Relaxed structures from a DFT study of Al(dmap) adsorbed on Al-terminated θ-CuAl2(001)

They can include metastable forms and reference structures, such as a clean host or a free molecule. Learned potentials proposed many of the starting structures, and made any amorphous part.

A slab (Al65C5Cu24H12NO), relaxed in rev-vdW-DF2 with the first 48 atoms held:
108
Lattice="12.0884 0 0 0 12.0884 0 0 0 25" pbc="T T F"
Al 3.979 0.957 6
Al 10.023 0.957 6
Al 0.957 2.065 6
Al 7.001 2.065 6
Al 5.088 3.979 6
Al 11.132 3.979 6
Al 2.065 5.088 6
Al 8.11 5.088 6
Al 3.979 7.001 6
Al 10.023 7.001 6
Al 0.957 8.11 6
Al 7.001 8.11 6
Al 5.088 10.023 6
Al 11.132 10.023 6
Al 2.065 11.132 6
Al 8.11 11.132 6
Cu 0 0 7.218
Cu 6.044 0 7.218
Cu 3.022 3.022 7.218
Cu 9.066 3.022 7.218
Cu 0 6.044 7.218
Cu 6.044 6.044 7.218
Cu 3.022 9.066 7.218
Cu 9.066 9.066 7.218
Al 2.065 0.957 8.435
Al 8.11 0.957 8.435
Al 5.088 2.065 8.435
Al 11.132 2.065 8.435
Al 0.957 3.979 8.435
Al 7.001 3.979 8.435
Al 3.979 5.088 8.435
Al 10.023 5.088 8.435
Al 2.065 7.001 8.435
Al 8.11 7.001 8.435
Al 5.088 8.11 8.435
Al 11.132 8.11 8.435
Al 0.957 10.023 8.435
Al 7.001 10.023 8.435
Al 3.979 11.132 8.435
Al 10.023 11.132 8.435
Cu 0 0 9.653
Cu 6.044 0 9.653
Cu 3.022 3.022 9.653
Cu 9.066 3.022 9.653
Cu 0 6.044 9.653
Cu 6.044 6.044 9.653
Cu 3.022 9.066 9.653
Cu 9.066 9.066 9.653
Al 3.979 0.956 10.821
Al 10.012 0.967 10.83
Al 0.956 2.085 10.821
Al 6.99 2.072 10.786
Al 5.107 3.968 10.837
Al 11.143 3.984 10.822
Al 2.095 5.115 10.797
Al 9.996 7.001 10.802
Al 0.939 8.121 10.806
Al 5.109 9.996 10.791
Al 11.137 10.023 10.831
Al 2.077 11.153 10.829
Al 8.114 11.155 10.811
Al 8.108 5.095 10.875
Al 4.022 7.008 10.889
Al 7 8.08 10.884
Cu 0.007 0.012 12.138
Cu 3.041 3.037 12.124
Cu 9.084 3.06 12.143
Cu 6.104 5.985 12.128
Cu 0.013 6.056 12.098
Cu 2.997 9.077 12.123
Cu 9.065 9.127 12.119
Cu 6.046 12.068 12.094
Al 2.13 0.919 13.1
Al 8.06 1.006 13.135
Al 5.125 2.054 13.099
Al 11.213 2.143 13.098
Al 0.983 4.006 13.123
Al 9.987 5.218 13.061
Al 2.069 6.98 13.093
Al 11.103 8.096 13.136
Al 0.872 9.962 13.094
Al 6.915 9.97 13.057
Al 3.983 11.137 13.122
Al 9.95 11.257 13.096
Al 3.951 5.126 13.178
Al 7.029 3.85 13.268
Al 8.174 7.19 13.335
Al 4.96 8.165 13.331
Al 6.114 6.236 14.672
O 6.986 4.591 15.001
H 8.466 2.476 15.899
C 7.04 4.048 16.326
H 6.204 3.33 16.441
H 9.203 4.018 16.406
C 8.357 3.335 16.578
H 4.358 4.55 16.556
H 3.665 6.185 16.591
N 5.77 6.128 16.764
H 5.07 8.109 16.941
C 4.437 5.538 17.029
H 7.788 5.841 17.242
H 6.828 7.917 17.151
C 6.86 5.248 17.258
C 5.85 7.472 17.378
H 8.399 2.962 17.613
H 4.274 5.442 18.118
H 6.662 4.928 18.298
H 5.709 7.407 18.47

A slab (Al65C5Cu24H12NO), relaxed in rev-vdW-DF2 with the first 48 atoms held:
108
Lattice="12.0884 0 0 0 12.0884 0 0 0 25" pbc="T T F"
Al 3.979 0.957 6
Al 10.023 0.957 6
Al 0.957 2.065 6
Al 7.001 2.065 6
Al 5.088 3.979 6
Al 11.132 3.979 6
Al 2.065 5.088 6
Al 8.11 5.088 6
Al 3.979 7.001 6
Al 10.023 7.001 6
Al 0.957 8.11 6
Al 7.001 8.11 6
Al 5.088 10.023 6
Al 11.132 10.023 6
Al 2.065 11.132 6
Al 8.11 11.132 6
Cu 0 0 7.218
Cu 6.044 0 7.218
Cu 3.022 3.022 7.218
Cu 9.066 3.022 7.218
Cu 0 6.044 7.218
Cu 6.044 6.044 7.218
Cu 3.022 9.066 7.218
Cu 9.066 9.066 7.218
Al 2.065 0.957 8.435
Al 8.11 0.957 8.435
Al 5.088 2.065 8.435
Al 11.132 2.065 8.435
Al 0.957 3.979 8.435
Al 7.001 3.979 8.435
Al 3.979 5.088 8.435
Al 10.023 5.088 8.435
Al 2.065 7.001 8.435
Al 8.11 7.001 8.435
Al 5.088 8.11 8.435
Al 11.132 8.11 8.435
Al 0.957 10.023 8.435
Al 7.001 10.023 8.435
Al 3.979 11.132 8.435
Al 10.023 11.132 8.435
Cu 0 0 9.653
Cu 6.044 0 9.653
Cu 3.022 3.022 9.653
Cu 9.066 3.022 9.653
Cu 0 6.044 9.653
Cu 6.044 6.044 9.653
Cu 3.022 9.066 9.653
Cu 9.066 9.066 9.653
Al 3.948 0.947 10.825
Al 10.066 1.003 10.841
Al 6.981 2.086 10.787
Al 5.081 3.967 10.804
Al 8.117 5.103 10.824
Al 3.926 6.958 10.803
Al 10.014 6.999 10.838
Al 0.94 8.133 10.787
Al 6.985 8.13 10.821
Al 5.1 10.013 10.814
Al 11.151 10.034 10.807
Al 2.069 11.149 10.815
Al 8.147 11.18 10.806
Al 0.954 2.068 10.946
Al 11.165 3.949 10.865
Al 2.01 5.038 10.855
Cu 9.045 3.042 12.107
Cu 6.028 6.055 12.115
Cu 12.067 6.074 12.12
Cu 3.034 9.063 12.09
Cu 9.066 9.079 12.123
Cu 6.034 12.084 12.104
Cu 0.011 0.039 12.162
Cu 2.978 3.011 12.169
Al 8.01 0.966 13.125
Al 5.113 2.095 13.088
Al 6.956 3.975 13.117
Al 3.989 5.143 13.094
Al 9.963 5.142 13.105
Al 8.113 6.994 13.117
Al 2.059 7.112 13.127
Al 5.118 8.149 13.097
Al 11.203 8.224 13.089
Al 6.967 10 13.103
Al 3.94 11.146 13.07
Al 9.962 11.13 13.092
Al 1.016 10.069 13.166
Al 2.128 0.886 13.341
Al 10.592 1.673 13.456
Al 1.366 4.555 13.509
Al 0.287 2.735 14.908
O 1.661 1.477 15.099
H 3.928 0.136 15.94
H 4.072 1.885 16.257
C 2.057 1.111 16.434
C 3.563 0.96 16.57
H 1.567 0.15 16.685
H 11.492 0.649 16.89
N 0.166 2.634 16.974
H 10.266 1.92 17.058
H 2.191 3.115 17.202
H 10.899 4.234 17.232
H 0.532 4.699 17.249
C 1.549 2.231 17.347
C 11.266 1.604 17.381
H 3.828 0.741 17.616
C 11.899 3.939 17.577
H 1.592 1.933 18.41
H 11.285 1.474 18.477
H 11.9 3.87 18.678

A slab (Al65C5Cu24H12NO), relaxed in rev-vdW-DF2 with the first 48 atoms held:
108
Lattice="12.0884 0 0 0 12.0884 0 0 0 25" pbc="T T F"
Al 3.979 0.957 6
Al 10.023 0.957 6
Al 0.957 2.065 6
Al 7.001 2.065 6
Al 5.088 3.979 6
Al 11.132 3.979 6
Al 2.065 5.088 6
Al 8.11 5.088 6
Al 3.979 7.001 6
Al 10.023 7.001 6
Al 0.957 8.11 6
Al 7.001 8.11 6
Al 5.088 10.023 6
Al 11.132 10.023 6
Al 2.065 11.132 6
Al 8.11 11.132 6
Cu 0 0 7.218
Cu 6.044 0 7.218
Cu 3.022 3.022 7.218
Cu 9.066 3.022 7.218
Cu 0 6.044 7.218
Cu 6.044 6.044 7.218
Cu 3.022 9.066 7.218
Cu 9.066 9.066 7.218
Al 2.065 0.957 8.435
Al 8.11 0.957 8.435
Al 5.088 2.065 8.435
Al 11.132 2.065 8.435
Al 0.957 3.979 8.435
Al 7.001 3.979 8.435
Al 3.979 5.088 8.435
Al 10.023 5.088 8.435
Al 2.065 7.001 8.435
Al 8.11 7.001 8.435
Al 5.088 8.11 8.435
Al 11.132 8.11 8.435
Al 0.957 10.023 8.435
Al 7.001 10.023 8.435
Al 3.979 11.132 8.435
Al 10.023 11.132 8.435
Cu 0 0 9.653
Cu 6.044 0 9.653
Cu 3.022 3.022 9.653
Cu 9.066 3.022 9.653
Cu 0 6.044 9.653
Cu 6.044 6.044 9.653
Cu 3.022 9.066 9.653
Cu 9.066 9.066 9.653
Al 10.002 0.93 10.791
Al 3.973 0.957 10.831
Al 0.945 2.087 10.828
Al 6.996 2.089 10.811
Al 5.098 3.989 10.83
Al 11.131 3.979 10.821
Al 2.066 5.107 10.822
Al 8.121 5.094 10.786
Al 3.967 7.006 10.821
Al 10.004 6.991 10.838
Al 0.926 8.137 10.798
Al 5.114 10.023 10.802
Al 2.082 11.143 10.806
Al 7.002 8.117 10.876
Al 11.088 10.03 10.889
Al 8.11 11.102 10.883
Cu 0.026 0.011 12.123
Cu 6.044 0.062 12.118
Cu 3.015 3.035 12.137
Cu 9.065 3.001 12.094
Cu 6.027 6.082 12.143
Cu 12.07 6.06 12.124
Cu 9.006 9.007 12.128
Cu 3.008 9.078 12.098
Al 2.15 0.897 13.094
Al 8.195 0.902 13.056
Al 11.127 2.071 13.122
Al 5.16 2.191 13.096
Al 0.892 3.942 13.1
Al 7.051 4.028 13.134
Al 9.988 5.074 13.1
Al 3.898 5.164 13.098
Al 2.04 7.027 13.123
Al 5.119 8.237 13.062
Al 0.951 10.001 13.092
Al 4.006 11.119 13.136
Al 11.157 8.148 13.182
Al 8.085 6.869 13.268
Al 6.928 10.211 13.33
Al 10.153 11.186 13.331
Al 8.984 9.264 14.668
O 8.127 7.612 14.999
H 6.648 5.494 15.896
C 8.049 7.086 16.329
H 5.886 7.036 16.362
H 8.89 6.377 16.471
C 6.734 6.364 16.563
H 10.721 7.62 16.601
H 11.395 9.262 16.628
N 9.289 9.185 16.765
H 9.964 11.175 16.931
C 10.623 8.612 17.061
H 8.204 10.966 17.112
C 8.199 8.299 17.249
H 7.265 8.882 17.207
C 9.183 10.534 17.361
H 6.672 6.006 17.603
H 10.768 8.53 18.153
H 8.379 7.994 18.297
H 9.304 10.483 18.457

A slab (Al65C5Cu24H12NO), relaxed in rev-vdW-DF2 with the first 48 atoms held:
108
Lattice="12.0884 0 0 0 12.0884 0 0 0 25" pbc="T T F"
Al 3.979 0.957 6
Al 10.023 0.957 6
Al 0.957 2.065 6
Al 7.001 2.065 6
Al 5.088 3.979 6
Al 11.132 3.979 6
Al 2.065 5.088 6
Al 8.11 5.088 6
Al 3.979 7.001 6
Al 10.023 7.001 6
Al 0.957 8.11 6
Al 7.001 8.11 6
Al 5.088 10.023 6
Al 11.132 10.023 6
Al 2.065 11.132 6
Al 8.11 11.132 6
Cu 0 0 7.218
Cu 6.044 0 7.218
Cu 3.022 3.022 7.218
Cu 9.066 3.022 7.218
Cu 0 6.044 7.218
Cu 6.044 6.044 7.218
Cu 3.022 9.066 7.218
Cu 9.066 9.066 7.218
Al 2.065 0.957 8.435
Al 8.11 0.957 8.435
Al 5.088 2.065 8.435
Al 11.132 2.065 8.435
Al 0.957 3.979 8.435
Al 7.001 3.979 8.435
Al 3.979 5.088 8.435
Al 10.023 5.088 8.435
Al 2.065 7.001 8.435
Al 8.11 7.001 8.435
Al 5.088 8.11 8.435
Al 11.132 8.11 8.435
Al 0.957 10.023 8.435
Al 7.001 10.023 8.435
Al 3.979 11.132 8.435
Al 10.023 11.132 8.435
Cu 0 0 9.653
Cu 6.044 0 9.653
Cu 3.022 3.022 9.653
Cu 9.066 3.022 9.653
Cu 0 6.044 9.653
Cu 6.044 6.044 9.653
Cu 3.022 9.066 9.653
Cu 9.066 9.066 9.653
Al 3.936 0.905 10.803
Al 10.015 0.927 10.823
Al 0.943 2.057 10.806
Al 6.989 2.08 10.813
Al 5.106 3.964 10.821
Al 11.152 3.957 10.789
Al 2.08 5.095 10.825
Al 8.157 5.125 10.806
Al 3.977 6.993 10.838
Al 10.069 7.043 10.839
Al 7.012 8.13 10.807
Al 5.111 10.007 10.788
Al 8.128 11.136 10.814
Al 0.927 8.142 10.865
Al 11.134 10.019 10.945
Al 2.016 11.076 10.855
Cu 6.043 0.013 12.091
Cu 3.031 3.007 12.115
Cu 9.061 3.014 12.103
Cu 0.021 6.02 12.107
Cu 6.057 6.045 12.123
Cu 3.051 9.046 12.121
Cu 9.104 9.077 12.16
Cu 12.078 12.041 12.17
Al 8.131 0.916 13.063
Al 2.122 0.967 13.094
Al 5.125 2.097 13.098
Al 11.148 2.078 13.102
Al 0.941 3.922 13.111
Al 6.976 3.946 13.103
Al 10.031 4.99 13.124
Al 3.972 5.091 13.118
Al 2.121 6.942 13.106
Al 8.11 6.941 13.092
Al 5.201 8.182 13.089
Al 4.092 11.126 13.128
Al 7.048 10.082 13.165
Al 9.956 11.191 13.342
Al 10.746 7.576 13.451
Al 1.535 10.435 13.511
Al 11.807 9.355 14.912
O 10.543 10.724 15.102
H 9.002 0.755 15.979
H 10.719 1.008 16.384
C 10.087 11.026 16.434
C 9.821 0.42 16.63
H 9.154 10.457 16.616
H 9.751 8.328 16.876
H 11.09 7.175 17.019
N 11.689 9.202 16.979
H 1.275 7.938 17.231
H 1.639 9.684 17.276
H 12.051 11.246 17.274
C 10.718 8.148 17.363
C 11.2 10.552 17.372
C 0.92 8.915 17.588
H 9.536 0.618 17.675
H 10.865 10.549 18.425
H 10.588 8.136 18.459
H 0.842 8.896 18.689

A slab (Al65C5Cu24H12NO), relaxed in rev-vdW-DF2 with the first 48 atoms held:
108
Lattice="12.0884 0 0 0 12.0884 0 0 0 25" pbc="T T F"
Al 3.979 0.957 6
Al 10.023 0.957 6
Al 0.957 2.065 6
Al 7.001 2.065 6
Al 5.088 3.979 6
Al 11.132 3.979 6
Al 2.065 5.088 6
Al 8.11 5.088 6
Al 3.979 7.001 6
Al 10.023 7.001 6
Al 0.957 8.11 6
Al 7.001 8.11 6
Al 5.088 10.023 6
Al 11.132 10.023 6
Al 2.065 11.132 6
Al 8.11 11.132 6
Cu 0 0 7.218
Cu 6.044 0 7.218
Cu 3.022 3.022 7.218
Cu 9.066 3.022 7.218
Cu 0 6.044 7.218
Cu 6.044 6.044 7.218
Cu 3.022 9.066 7.218
Cu 9.066 9.066 7.218
Al 2.065 0.957 8.435
Al 8.11 0.957 8.435
Al 5.088 2.065 8.435
Al 11.132 2.065 8.435
Al 0.957 3.979 8.435
Al 7.001 3.979 8.435
Al 3.979 5.088 8.435
Al 10.023 5.088 8.435
Al 2.065 7.001 8.435
Al 8.11 7.001 8.435
Al 5.088 8.11 8.435
Al 11.132 8.11 8.435
Al 0.957 10.023 8.435
Al 7.001 10.023 8.435
Al 3.979 11.132 8.435
Al 10.023 11.132 8.435
Cu 0 0 9.653
Cu 6.044 0 9.653
Cu 3.022 3.022 9.653
Cu 9.066 3.022 9.653
Cu 0 6.044 9.653
Cu 6.044 6.044 9.653
Cu 3.022 9.066 9.653
Cu 9.066 9.066 9.653
Al 9.992 0.946 10.825
Al 4.022 1.002 10.84
Al 0.937 2.087 10.787
Al 11.126 3.967 10.804
Al 2.073 5.103 10.824
Al 3.97 6.999 10.838
Al 9.97 6.958 10.803
Al 0.941 8.13 10.821
Al 6.984 8.133 10.788
Al 5.107 10.034 10.807
Al 11.144 10.013 10.813
Al 8.113 11.148 10.815
Al 2.102 11.18 10.806
Al 6.999 2.067 10.946
Al 5.121 3.948 10.864
Al 8.053 5.037 10.856
Cu 3.001 3.041 12.107
Cu 6.022 6.073 12.121
Cu 12.072 6.056 12.114
Cu 3.021 9.079 12.123
Cu 9.077 9.062 12.09
Cu 12.078 12.084 12.103
Cu 6.055 0.038 12.162
Cu 9.022 3.01 12.169
Al 1.966 0.966 13.125
Al 11.16 2.098 13.085
Al 0.914 3.977 13.119
Al 3.918 5.142 13.105
Al 10.033 5.141 13.095
Al 2.068 6.993 13.117
Al 8.103 7.11 13.127
Al 11.162 8.149 13.097
Al 5.159 8.223 13.089
Al 0.922 10 13.103
Al 3.917 11.13 13.092
Al 9.985 11.143 13.071
Al 7.06 10.068 13.166
Al 8.174 0.883 13.337
Al 4.549 1.673 13.456
Al 7.41 4.554 13.512
Al 6.333 2.729 14.91
O 7.709 1.473 15.096
H 10.003 0.17 15.926
H 10.121 1.921 16.242
C 8.12 1.113 16.428
C 9.628 0.987 16.556
H 7.647 0.145 16.682
H 5.475 0.617 16.869
N 6.209 2.611 16.975
H 4.232 1.868 17.054
H 8.229 3.117 17.203
H 4.831 4.189 17.244
C 7.598 2.224 17.346
H 6.547 4.677 17.268
C 5.236 1.562 17.371
H 9.902 0.772 17.602
C 5.835 3.905 17.589
H 7.645 1.922 18.408
H 5.259 1.42 18.466
H 5.835 3.827 18.689
